Relaxed crystal structures

LiBeP (P63mc), relaxed in r2SCAN+rVV10:
{"group": "P6_3mc", "cell": {"a": 3.74, "c": 12.338}, "sites": [["P", "2a", 0, 0, 0], ["P", "2b", "1/3", "2/3", 0.2424], ["Be", "2a", 0, 0, 0.3023], ["Be", "2b", "1/3", "2/3", 0.0559], ["Li", "2b", "1/3", "2/3", 0.4267], ["Li", "2b", "1/3", "2/3", 0.6571]]}

NaBeP (P4/nmm), relaxed in r2SCAN:
{"group": "P4/nmm", "origin": 2, "cell": {"a": 3.76, "c": 6.662}, "sites": [["Be", "2a", 0.75, 0.25, 0], ["Na", "2c", 0.25, 0.25, 0.6481], ["P", "2c", 0.25, 0.25, 0.1884]]}

LiBeP (R3m), relaxed in r2SCAN:
{"group": "R3m", "cell": {"a": 3.754, "c": 46.422}, "sites": [["P", "3a", 0, 0, 0], ["P", "3a", 0, 0, 0.7338], ["P", "3a", 0, 0, 0.4692], ["P", "3a", 0, 0, 0.2004], ["P", "3a", 0, 0, 0.6021], ["Be", "3a", 0, 0, 0.6824], ["Be", "3a", 0, 0, 0.4169], ["Be", "3a", 0, 0, 0.1508], ["Be", "3a", 0, 0, 0.5498], ["Be", "3a", 0, 0, 0.9505], ["Li", "3a", 0, 0, 0.0496], ["Li", "3a", 0, 0, 0.7831], ["Li", "3a", 0, 0, 0.8446], ["Li", "3a", 0, 0, 0.2495], ["Li", "3a", 0, 0, 0.3109]]}

LiBeP (R3m), relaxed in r2SCAN+rVV10:
{"group": "R3m", "cell": {"a": 3.748, "c": 46.339}, "sites": [["P", "3a", 0, 0, 0], ["P", "3a", 0, 0, 0.7338], ["P", "3a", 0, 0, 0.4692], ["P", "3a", 0, 0, 0.2004], ["P", "3a", 0, 0, 0.6021], ["Be", "3a", 0, 0, 0.6825], ["Be", "3a", 0, 0, 0.4169], ["Be", "3a", 0, 0, 0.1509], ["Be", "3a", 0, 0, 0.5498], ["Be", "3a", 0, 0, 0.9505], ["Li", "3a", 0, 0, 0.0496], ["Li", "3a", 0, 0, 0.7831], ["Li", "3a", 0, 0, 0.8446], ["Li", "3a", 0, 0, 0.2495], ["Li", "3a", 0, 0, 0.3108]]}
